Relaxed structures: I4/mmm Ba2ZrO4(110) on P42/mnm MgF2(110)

1 cell of Ba2ZrO4(110) on 2 of MgF2(110), with [1-10] along [001]; the film is strained by +2.4% and −3.4% in the plane and +0.5% along its normal. The learned potential PET-MAD placed the film on the substrate, for up to three pairs of terminations. DFT then relaxed up to 6 Å on each side of the interface, with the rest of the substrate held and the rest of the film rigid, and the same atoms of each slab alone.

The interface (14 Ba, 48 F, 24 Mg, 28 O and 7 Zr atoms), relaxed in r2SCAN+rVV10:
121
Lattice="-6.0533 0 0 -3.0267 -6.4861 0 0 0 53.76" pbc="T T F"
F -6.056 -6.48 6.847
F -3.029 -6.48 6.847
F -7.565 -4.469 8.046
F -4.538 -4.469 8.046
F -4.538 -2.017 8.034
F -1.511 -2.017 8.034
Mg -4.542 0.001 7.998
Mg -1.515 0.001 7.998
Mg -6.052 -3.243 8.253
Mg -3.025 -3.243 8.253
F -3.029 -0.004 9.404
F -0.002 -0.004 9.404
F -6.053 -3.238 10.16
F -3.027 -3.238 10.16
F -7.566 -5.198 11.41
F -4.54 -5.198 11.41
F -4.539 -1.285 11.415
F -1.513 -1.285 11.415
Mg -3.026 0 11.377
Mg 0 0 11.377
Mg -4.54 -3.241 11.457
Mg -1.513 -3.241 11.457
F -6.053 -3.243 12.708
F -3.027 -3.243 12.708
F -3.027 0 13.391
F 0 0 13.391
F -7.567 -4.523 14.671
F -4.54 -4.523 14.671
Mg -6.053 -3.243 14.671
Mg -3.027 -3.243 14.671
F -4.54 -1.963 14.671
F -1.513 -1.963 14.671
Mg -4.54 0 14.671
Mg -1.513 0 14.671
F -3.027 0 15.951
F 0 0 15.951
F -6.053 -3.243 16.634
F -3.027 -3.243 16.634
F -7.567 -5.206 17.914
F -4.54 -5.206 17.914
Mg -4.54 -3.243 17.914
Mg -1.513 -3.243 17.914
F -4.54 -1.28 17.914
F -1.513 -1.28 17.914
Mg -3.027 0 17.914
Mg 0 0 17.914
F -6.053 -3.243 19.194
F -3.027 -3.243 19.194
F -3.027 0 19.878
F 0 0 19.878
F -7.562 -4.526 21.176
F -4.544 -4.524 21.171
Mg -6.053 -3.239 21.178
Mg -3.027 -3.247 21.178
F -4.535 -1.961 21.174
F -1.518 -1.963 21.169
Mg -4.51 0 21.166
Mg -1.54 -0.001 21.156
F -0.006 -0.002 22.373
F -3.013 -0.001 22.529
F -6.056 -3.25 23.152
F -3.029 -3.233 23.152
Mg -0.003 0 24.236
F -7.626 -5.238 24.484
F -4.464 -5.21 24.535
Mg -7.573 -3.277 24.475
Mg -4.546 -3.208 24.475
F -1.437 -1.275 24.542
F -4.598 -1.247 24.489
Mg -6.046 -6.484 24.7
F -6.062 -3.279 25.723
F -3.036 -3.21 25.724
O -5.987 -6.481 26.64
Ba -4.488 -4.468 27.889
Ba -1.457 -2.01 27.885
Zr -7.404 -6.482 28.075
O -7.817 -4.488 28.172
O -4.802 -1.989 28.164
O -3.208 -6.48 29.312
O -3.095 -0.003 29.538
Zr -4.512 -6.482 30.924
O -4.556 -4.406 30.95
Ba -7.595 -4.567 30.969
O -1.519 -2.072 30.957
Ba -4.572 -1.912 30.971
O -6.058 -6.482 32.417
O -3.033 -6.48 32.419
Zr -7.572 -6.481 33.903
Ba -4.546 -4.582 33.904
O -7.572 -4.404 33.903
O -4.545 -2.071 33.903
Ba -1.519 -1.895 33.904
O -6.06 -6.48 35.391
O -3.032 -6.482 35.389
Zr -4.545 -6.481 36.875
Ba -7.572 -4.582 36.875
O -4.545 -4.404 36.875
O -1.518 -2.071 36.875
Ba -4.546 -1.895 36.875
O -6.058 -6.482 38.361
O -3.033 -6.48 38.362
Zr -7.572 -6.481 39.847
Ba -4.546 -4.582 39.847
O -7.572 -4.404 39.847
O -4.545 -2.071 39.847
Ba -1.519 -1.895 39.847
O -6.06 -6.48 41.334
O -3.032 -6.482 41.333
Ba -7.576 -4.598 42.814
Ba -4.542 -1.874 42.813
Zr -4.5 -6.48 42.852
O -4.559 -4.389 42.867
O -1.542 -2.084 42.875
O -6.142 -6.476 44.192
O -3.098 -6.479 44.353
Ba -4.347 -4.499 45.803
Ba -1.317 -1.969 45.806
Zr -7.223 -6.477 45.859
O -7.803 -4.524 45.922
O -4.776 -1.944 45.926
O -5.585 -6.476 46.913

The strained slab of I4/mmm Ba2ZrO4(110) alone (14 Ba, 28 O and 7 Zr atoms), relaxed in r2SCAN+rVV10:
49
Lattice="-6.0533 0 0 -3.0267 -6.4861 0 0 0 33.6" pbc="T T F"
O -5.611 -6.479 6.765
Zr -7.242 -6.48 7.831
O -7.806 -4.522 7.784
O -4.78 -1.951 7.778
Ba -4.364 -4.51 7.878
Ba -1.337 -1.963 7.875
O -3.088 -6.482 9.328
O -6.134 -6.482 9.482
Zr -4.501 -6.482 10.829
O -4.561 -4.395 10.805
O -1.536 -2.081 10.806
Ba -7.575 -4.606 10.863
Ba -4.547 -1.87 10.864
O -6.058 -6.482 12.342
O -3.033 -6.481 12.343
Zr -7.571 -6.481 13.828
Ba -4.545 -4.582 13.828
O -7.571 -4.405 13.828
O -4.545 -2.072 13.828
Ba -1.518 -1.895 13.828
O -6.06 -6.481 15.315
O -3.031 -6.482 15.313
Zr -4.545 -6.481 16.8
Ba -7.572 -4.582 16.8
O -4.545 -4.405 16.799
O -1.518 -2.072 16.8
Ba -4.545 -1.895 16.8
O -6.058 -6.482 18.285
O -3.033 -6.481 18.287
Zr -7.571 -6.481 19.771
Ba -4.545 -4.582 19.772
O -7.571 -4.405 19.771
O -4.545 -2.072 19.771
Ba -1.518 -1.895 19.772
O -6.06 -6.481 21.259
O -3.031 -6.482 21.257
Ba -7.575 -4.599 22.738
Ba -4.542 -1.875 22.738
Zr -4.5 -6.48 22.776
O -4.558 -4.39 22.792
O -1.542 -2.084 22.8
O -6.141 -6.476 24.117
O -3.098 -6.479 24.278
Ba -4.346 -4.5 25.727
Ba -1.317 -1.97 25.73
Zr -7.223 -6.478 25.784
O -7.803 -4.524 25.847
O -4.775 -1.944 25.85
O -5.585 -6.477 26.838
